Relaxed surfaces of AlCTi3 (Pm-3m)

Miller indices refer to the conventional cell with roughly a = 4.1 Å. A slab's termination, or an adsorbate's site, needn't be the most stable one. Unless it was free, the lattice is the bulk crystal's, which may come from another functional.

A (100) slab (4 Al, 4 C and 12 Ti atoms), relaxed in r2SCAN with the first 10 atoms held:
20
Lattice="4.1671 0 0 0 4.1671 0 0 0 29.285" pbc="T T F"
Al 0 0 11.517
Ti 2.084 2.084 11.517
Ti 2.084 0 13.601
Ti 0 2.084 13.601
C 2.084 2.084 13.601
Al 0 0 15.684
Ti 2.084 2.084 15.684
Ti 2.084 0 17.768
Ti 0 2.084 17.768
C 2.084 2.084 17.768
Ti 2.084 2.084 7.397
Al 0 0 7.502
C 2.084 2.084 9.439
Ti 2.084 0 9.45
Ti 0 2.084 9.45
Al 0 0 19.858
Ti 2.084 2.084 19.851
Ti 2.084 0 21.783
Ti 0 2.084 21.783
C 2.084 2.084 22.093

A (111) slab (12 Al, 12 C and 36 Ti atoms), relaxed in r2SCAN:
60
Lattice="5.8932 0 0 0 10.2074 0 0 0 29.1354" pbc="T T F"
C 0 10.194 7.575
Ti 1.478 0.875 8.467
Ti 4.415 0.875 8.467
Ti 0 8.471 8.46
Al 0 3.416 8.553
Ti 2.947 3.418 8.592
Ti 1.459 5.945 8.585
Ti 4.434 5.945 8.585
Al 2.947 8.495 8.604
C 2.947 1.739 9.717
C 0 6.78 9.749
Ti 2.947 0.012 10.93
Al 2.947 5.107 10.921
Al 0 10.206 10.921
Ti 1.473 2.531 10.98
Ti 4.42 2.531 10.98
Ti 0 5.103 10.999
Ti 1.466 7.661 10.958
Ti 4.427 7.661 10.958
C 0 3.393 12.175
C 2.947 8.516 12.153
Ti 2.947 6.804 13.348
Ti 1.47 9.364 13.346
Ti 4.424 9.364 13.346
Ti 0 1.696 13.367
Al 2.947 1.699 13.364
Ti 1.477 4.252 13.365
Ti 4.417 4.252 13.365
Al 0 6.807 13.377
C 2.947 5.111 14.568
C 0 10.2 14.567
Ti 1.47 0.851 15.771
Ti 4.423 0.851 15.771
Al 0 3.404 15.772
Ti 2.947 3.408 15.768
Ti 1.477 5.947 15.79
Ti 4.416 5.947 15.79
Ti 0 8.508 15.787
Al 2.947 8.504 15.759
C 2.947 1.711 16.961
C 0 6.795 16.982
Ti 2.947 0.001 18.137
Ti 1.474 2.573 18.155
Ti 4.42 2.573 18.155
Ti 0 5.092 18.205
Al 2.947 5.105 18.214
Ti 1.481 7.65 18.177
Ti 4.413 7.65 18.177
Al 0 10.204 18.214
C 0 3.364 19.418
C 2.947 8.531 19.386
Ti 0 1.686 20.543
Al 0 6.816 20.531
Al 2.947 1.688 20.582
Ti 1.487 9.366 20.551
Ti 4.406 9.366 20.551
Ti 1.469 4.229 20.669
Ti 4.424 4.229 20.669
Ti 2.947 6.84 20.676
C 2.947 5.117 21.56

A (110) slab (5 Al, 5 C and 15 Ti atoms), relaxed in r2SCAN:
25
Lattice="4.1671 0 0 0 5.8932 0 0 0 29.4331" pbc="T T F"
Ti 2.084 1.651 7.692
C 2.084 5.855 8.646
Ti 0 5.893 8.872
Al 0 2.813 9.006
Ti 2.084 4.324 10.126
Ti 2.084 1.369 10.392
Ti 0 2.962 11.824
C 2.084 2.969 11.752
Al 0 5.874 11.757
Ti 2.084 4.474 13.205
Ti 2.084 1.536 13.28
C 2.084 0.017 14.717
Ti 0 0.051 14.717
Al 0 2.994 14.717
Ti 2.084 1.536 16.153
Ti 2.084 4.474 16.228
Ti 0 2.962 17.609
C 2.084 2.969 17.681
Al 0 5.874 17.676
Ti 2.084 1.369 19.041
Ti 2.084 4.324 19.307
Al 0 2.813 20.427
Ti 0 5.893 20.561
C 2.084 5.855 20.787
Ti 2.084 1.651 21.741

A (111) slab (6 Al, 6 C and 18 Ti atoms), relaxed in r2SCAN with the first 10 atoms held:
30
Lattice="5.8932 0 0 2.9466 5.1037 0 0 0 27.9325" pbc="T T F"
Al 0 0 12.162
Ti 2.947 0 12.162
Ti 1.473 2.552 12.162
Ti 4.42 2.552 12.162
C 2.947 1.701 13.365
Ti 1.473 0.851 14.568
Ti 4.42 0.851 14.568
Ti 2.947 3.402 14.568
Al 5.893 3.402 14.568
C 0 0 15.771
Al 5.893 3.402 7.263
Ti 1.48 0.855 7.416
Ti 4.413 0.855 7.416
Ti 2.947 3.394 7.416
C 0 0 8.546
Al 2.947 1.701 9.727
Ti 5.893 1.704 9.758
Ti 4.422 4.252 9.758
Ti 7.364 4.252 9.758
C 5.893 3.402 10.964
Al 2.947 1.701 16.983
Ti 5.893 1.718 16.957
Ti 4.434 4.245 16.957
Ti 7.352 4.245 16.957
C 5.893 3.402 18.224
Al 0 0 19.302
Ti 2.947 0.01 19.435
Ti 1.482 2.547 19.435
Ti 4.412 2.547 19.435
C 2.947 1.701 20.379

A (221) slab (16 Al, 16 C and 48 Ti atoms), relaxed in r2SCAN:
80
Lattice="5.8932 0 0 0 17.6797 0 0 0 25.8124" pbc="T T F"
Ti 0 16.793 7.342
Al 2.947 16.625 7.502
C 0 0.928 8.062
Ti 1.448 14.35 8.117
Ti 4.445 14.35 8.117
Ti 1.452 5.439 8.217
Ti 4.441 5.439 8.217
C 2.947 9.879 8.242
Ti 0 2.944 8.608
Al 2.947 3.049 8.723
Al 0 11.827 8.747
Ti 2.947 11.783 8.659
Ti 1.469 9.224 9.312
Ti 4.424 9.224 9.312
Ti 1.519 0.544 9.357
Ti 4.374 0.544 9.357
C 2.947 13.762 9.384
C 0 4.882 9.465
Al 0 15.747 10.108
Al 2.947 6.85 10.19
Ti 2.947 15.7 10.235
Ti 0 6.83 10.289
C 2.947 0.017 10.798
Ti 1.47 4.356 10.835
Ti 4.423 4.356 10.835
C 0 8.827 10.774
Ti 1.485 13.256 10.814
Ti 4.409 13.256 10.814
Ti 0 10.806 11.433
Al 0 1.947 11.488
Ti 2.947 1.967 11.506
Al 2.947 10.787 11.475
C 2.947 3.931 12.24
Ti 1.464 8.407 12.238
Ti 4.429 8.407 12.238
C 0 12.757 12.205
Ti 1.487 17.22 12.222
Ti 4.406 17.22 12.222
Al 0 5.893 12.92
Ti 2.947 5.89 12.93
Ti 0 14.736 12.882
Al 2.947 14.733 12.893
Ti 1.46 3.406 13.59
Ti 4.434 3.406 13.59
C 2.947 7.869 13.608
Ti 1.482 12.219 13.575
Ti 4.411 12.219 13.575
C 0 16.696 13.573
Ti 0 0.979 14.307
Al 2.947 1 14.324
Al 0 9.839 14.337
Ti 2.947 9.82 14.38
C 0 2.929 15.015
Ti 1.462 7.37 14.998
Ti 4.431 7.37 14.998
C 2.947 11.799 15.039
Ti 1.476 16.27 14.977
Ti 4.417 16.27 14.977
Ti 2.947 13.796 15.523
Ti 0 4.927 15.577
Al 0 13.776 15.623
Al 2.947 4.879 15.704
C 2.947 15.745 16.347
C 0 6.864 16.429
Ti 1.428 2.402 16.455
Ti 4.465 2.402 16.455
Ti 1.478 11.402 16.5
Ti 4.415 11.402 16.5
Al 2.947 8.799 17.065
Al 0 17.577 17.09
Ti 2.947 0.003 17.205
Ti 0 8.843 17.153
C 0 10.747 17.571
Ti 1.494 15.187 17.596
Ti 4.399 15.187 17.596
Ti 1.498 6.276 17.696
Ti 4.395 6.276 17.696
C 2.947 2.018 17.75
Al 0 4.001 18.311
Ti 2.947 3.833 18.47

A (211) slab (6 Al, 6 C and 18 Ti atoms), relaxed in r2SCAN with the first 10 atoms held:
30
Lattice="5.8932 0 0 0 7.2177 0 0 0 24.0568" pbc="T T F"
C 0 1.203 10.752
Al 0 4.812 10.752
Ti 2.947 4.812 10.752
Ti 1.473 0 11.603
Ti 4.42 0 11.603
Ti 0 2.406 12.454
Al 2.947 2.406 12.454
C 2.947 6.015 12.454
Ti 1.473 4.812 13.304
Ti 4.42 4.812 13.304
Ti 2.947 2.345 7.506
Al 0 2.594 7.538
C 0 5.957 7.564
Ti 1.492 4.845 8.114
Ti 4.401 4.845 8.114
Ti 0 0.106 8.936
C 2.947 3.63 9.031
Al 2.947 7.207 9.142
Ti 1.484 2.42 9.937
Ti 4.409 2.42 9.937
Ti 2.947 0.056 14.112
Al 0 7.181 14.137
C 0 3.597 14.199
Ti 1.508 2.335 15.011
Ti 4.385 2.335 15.011
Al 2.947 4.797 15.803
Ti 0 4.698 15.898
C 2.947 1.182 15.999
Ti 1.459 7.059 16.446
Ti 4.435 7.059 16.446

A (221) slab (8 Al, 8 C and 24 Ti atoms), relaxed in r2SCAN with the first 15 atoms held:
40
Lattice="5.8932 0 0 2.9466 8.8398 0 0 0 25.1179" pbc="T T F"
C 2.947 0 10.823
Ti 1.473 4.42 10.823
Ti 4.42 4.42 10.823
Ti 2.947 1.964 11.517
Al 5.893 1.964 11.517
C 2.947 3.929 12.212
Ti 4.42 8.349 12.212
Ti 7.367 8.349 12.212
Ti 2.947 5.893 12.906
Al 5.893 5.893 12.906
Ti 1.473 3.438 13.601
Ti 4.42 3.438 13.601
C 2.947 7.858 13.601
Al 2.947 0.982 14.295
Ti 5.893 0.982 14.295
Ti 2.947 7.93 7.367
Al 5.893 7.765 7.504
C 5.893 0.914 8.08
Ti 4.401 5.476 8.115
Ti 7.386 5.476 8.115
Ti 5.893 2.929 8.647
Al 2.947 2.996 8.755
Ti 1.52 0.528 9.372
Ti 4.374 0.528 9.372
C 5.893 4.898 9.4
Al 2.947 6.887 10.11
Ti 5.893 6.85 10.22
C 5.893 2.932 15.04
Ti 4.42 7.402 14.987
Ti 7.366 7.402 14.987
Ti 5.893 4.929 15.55
Al 2.947 4.914 15.653
C 5.893 6.88 16.351
Ti 1.472 2.516 16.487
Ti 4.422 2.516 16.487
Al 2.947 8.756 17.072
Ti 5.893 8.828 17.183
C 2.947 1.891 17.58
Ti 4.439 6.322 17.601
Ti 7.347 6.322 17.601

A (211) slab (12 Al, 12 C and 36 Ti atoms), relaxed in r2SCAN:
60
Lattice="5.8932 0 0 0 14.4354 0 0 0 24.9074" pbc="T T F"
Ti 1.481 0.184 7.629
Ti 4.413 0.184 7.629
Ti 2.947 2.52 8.145
C 0 13.276 8.118
Al 0 2.422 8.293
Ti 2.947 9.579 8.349
C 0 5.973 8.371
Al 0 9.816 8.355
Ti 1.475 4.87 9
Ti 4.418 4.87 9
Ti 1.471 12.078 8.966
Ti 4.422 12.078 8.966
Ti 0 7.362 9.726
Al 2.947 0.037 9.944
C 2.947 3.608 9.854
C 2.947 10.869 9.873
Al 2.947 7.214 9.96
Ti 0 14.386 9.979
Ti 1.478 2.41 10.773
Ti 4.415 2.41 10.773
Ti 1.48 9.651 10.765
Ti 4.413 9.651 10.765
C 0 1.209 11.631
Al 0 4.814 11.568
Ti 2.947 4.793 11.58
C 0 8.418 11.575
Al 0 12.029 11.59
Ti 2.947 12.059 11.59
Ti 1.466 7.192 12.4
Ti 4.428 7.192 12.4
Ti 1.481 0.025 12.508
Ti 4.412 0.025 12.508
Ti 0 2.424 13.327
Al 2.947 2.404 13.34
C 2.947 6.009 13.277
Ti 0 9.594 13.318
Al 2.947 9.625 13.317
C 2.947 13.235 13.333
Ti 1.468 4.808 14.134
Ti 4.425 4.808 14.134
Ti 1.466 12.002 14.143
Ti 4.427 12.002 14.143
Al 0 0.004 14.948
Ti 2.947 7.268 14.928
Al 0 7.181 14.964
C 0 10.784 15.035
C 0 3.61 15.053
Ti 2.947 14.292 15.181
Ti 1.472 2.348 15.908
Ti 4.421 2.348 15.908
Ti 1.475 9.575 15.941
Ti 4.418 9.575 15.941
C 2.947 1.244 16.536
Al 2.947 4.796 16.614
Al 2.947 11.837 16.552
Ti 0 12.074 16.559
Ti 0 4.698 16.762
C 2.947 8.377 16.789
Ti 1.466 7.034 17.278
Ti 4.427 7.034 17.278

A (311) slab (9 Al, 9 C and 27 Ti atoms), relaxed in r2SCAN with the first 20 atoms held:
45
Lattice="5.8932 0 0 2.9466 9.7728 0 0 0 26.6362" pbc="T T F"
Ti 1.473 3.998 11.119
Ti 4.42 3.998 11.119
Ti 2.947 8.884 11.119
Al 5.893 8.884 11.119
C 2.947 2.665 11.748
Ti 1.473 1.333 12.376
Ti 4.42 1.333 12.376
Al 2.947 6.219 12.376
Ti 5.893 6.219 12.376
C 0 0 13.004
Ti 2.947 3.554 13.632
Al 5.893 3.554 13.632
Ti 4.42 8.44 13.632
Ti 7.367 8.44 13.632
C 5.893 7.108 14.26
Al 2.947 0.888 14.889
Ti 5.893 0.888 14.889
Ti 4.42 5.775 14.889
Ti 7.367 5.775 14.889
C 2.947 4.442 15.517
Ti 2.947 7.021 7.504
Al 5.893 7.209 7.552
Ti 4.415 9.309 8.617
Ti 7.372 9.309 8.617
Ti 5.893 4.439 8.665
Al 2.947 4.503 8.747
C 2.947 8.023 9.243
Ti 2.947 1.834 9.834
Al 5.893 1.79 9.874
Ti 4.409 6.678 9.911
Ti 7.377 6.678 9.911
C 5.893 5.331 10.485
Al 2.947 7.99 16.119
Ti 5.893 8.05 16.124
Ti 1.457 3.058 16.157
Ti 4.436 3.058 16.157
C 5.893 1.778 16.885
Ti 1.505 0.353 17.249
Ti 4.388 0.353 17.249
Al 5.893 5.373 17.312
Ti 2.947 5.198 17.476
C 5.893 8.986 18.27
Ti 4.428 7.511 18.469
Ti 7.359 7.511 18.469
C 2.947 6.379 19.039

A (311) slab (18 Al, 18 C and 54 Ti atoms), relaxed in r2SCAN:
90
Lattice="10.2074 0 0 -3.4025 11.2847 0 0 0 26.008" pbc="T T F"
C 5.02 10.748 7.529
Ti 6.934 0.564 8.135
Ti 0.757 3.319 8.125
Ti -0.919 8.944 8.111
Ti 4.392 9.006 8.133
Al 1.861 0.565 8.164
Ti 6.044 3.394 8.232
Al 0.122 6.188 8.159
Ti 5.213 6.155 8.23
C 5.139 1.598 8.483
C 3.462 7.151 8.47
Ti 1.768 8.205 9.14
Ti 0.91 11.061 9.143
Ti 6.154 11.091 9.099
Ti 3.458 2.598 9.175
Ti 2.613 5.395 9.175
Ti 7.816 5.432 9.189
Al 8.493 2.591 9.336
Al 6.818 8.179 9.323
C 1.733 3.606 9.838
C 0.056 9.245 9.814
Ti 0.865 1.811 10.514
Ti 5.921 1.754 10.526
Ti 0.017 4.609 10.53
Al 5.133 4.625 10.511
Ti -0.832 7.461 10.526
Ti 4.205 7.454 10.514
Ti -1.67 10.251 10.51
Al 3.411 10.261 10.479
C 8.494 5.642 11.116
C -3.401 11.282 11.103
Al 3.406 1.028 11.722
Ti 8.502 1.013 11.737
Ti 2.556 3.845 11.736
Al 1.712 6.67 11.715
Ti 0.871 9.498 11.714
Ti 5.948 9.495 11.723
Ti 7.642 3.853 11.767
Ti 6.798 6.66 11.753
C 6.821 2.053 12.39
C 5.116 7.701 12.381
Ti 0.851 0.256 13.004
Ti 5.954 0.256 13.004
Al -0.004 3.074 13.009
Ti 5.102 3.071 13.009
Ti -0.851 5.899 13.004
Ti 4.253 5.899 13.004
Al -1.697 8.724 12.999
Ti 3.404 8.727 12.999
C 3.39 4.096 13.627
C 1.685 9.744 13.618
Ti 0.864 7.945 14.241
Ti 2.558 2.303 14.285
Ti 7.635 2.299 14.294
Ti 1.708 5.138 14.255
Al 6.794 5.127 14.293
Ti 5.95 7.953 14.272
Ti 0.004 10.784 14.271
Al 5.1 10.769 14.286
C 1.7 0.515 14.905
C 0.012 6.156 14.892
Ti -0.031 1.547 15.498
Al 5.095 1.536 15.529
Ti -0.869 4.337 15.482
Ti 4.301 4.344 15.494
Ti -1.718 7.188 15.478
Al 3.373 7.173 15.497
Ti -2.567 9.987 15.494
Ti 2.586 10.044 15.482
C 8.45 2.553 16.194
C 6.774 8.192 16.17
Al 1.688 3.618 16.685
Al 0.013 9.206 16.672
Ti 0.691 6.365 16.819
Ti 5.893 6.403 16.833
Ti 5.048 9.2 16.833
Ti 2.352 0.707 16.909
Ti 7.596 0.736 16.865
Ti 6.739 3.593 16.868
C 5.044 4.647 17.538
C 3.367 10.199 17.525
Ti 3.293 5.643 17.778
Al 8.384 5.61 17.849
Ti 2.462 8.403 17.776
Al 6.646 11.232 17.844
Ti 4.114 2.791 17.875
Ti -0.782 2.854 17.897
Ti -2.458 8.478 17.883
Ti 1.572 11.234 17.873
C 3.487 1.049 18.479

A (311) slab (9 Al, 9 C and 27 Ti atoms), relaxed in r2SCAN with the first 20 atoms held:
45
Lattice="5.8932 0 0 2.9466 9.7728 0 0 0 25.3797" pbc="T T F"
C 2.947 2.665 10.491
Ti 1.473 1.333 11.119
Ti 4.42 1.333 11.119
Al 2.947 6.219 11.119
Ti 5.893 6.219 11.119
C 0 0 11.748
Ti 2.947 3.554 12.376
Al 5.893 3.554 12.376
Ti 4.42 8.44 12.376
Ti 7.367 8.44 12.376
C 5.893 7.108 13.004
Al 2.947 0.888 13.632
Ti 5.893 0.888 13.632
Ti 4.42 5.775 13.632
Ti 7.367 5.775 13.632
C 2.947 4.442 14.26
Ti 1.473 3.11 14.889
Ti 4.42 3.11 14.889
Al 2.947 7.996 14.889
Ti 5.893 7.996 14.889
Ti 5.893 4.354 7.493
Al 2.947 4.56 7.536
Ti 4.432 9.447 7.598
Ti 7.354 9.447 7.598
C 2.947 8.052 7.873
Ti 4.417 6.73 8.53
Ti 7.37 6.73 8.53
Ti 2.947 1.926 8.571
Al 5.893 1.785 8.69
C 5.893 5.385 9.203
Ti 1.456 4.017 9.891
Ti 4.437 4.017 9.891
Ti 2.947 8.845 9.89
Al 5.893 8.918 9.867
C 5.893 1.748 15.534
Al 5.893 5.339 16.055
Ti 1.476 0.394 16.204
Ti 4.417 0.394 16.204
Ti 2.947 5.146 16.276
C 5.893 8.884 16.924
Al 2.947 2.516 17.229
Ti 5.893 2.726 17.266
Ti 4.405 7.46 17.262
Ti 7.381 7.46 17.262
C 2.947 6.307 17.857
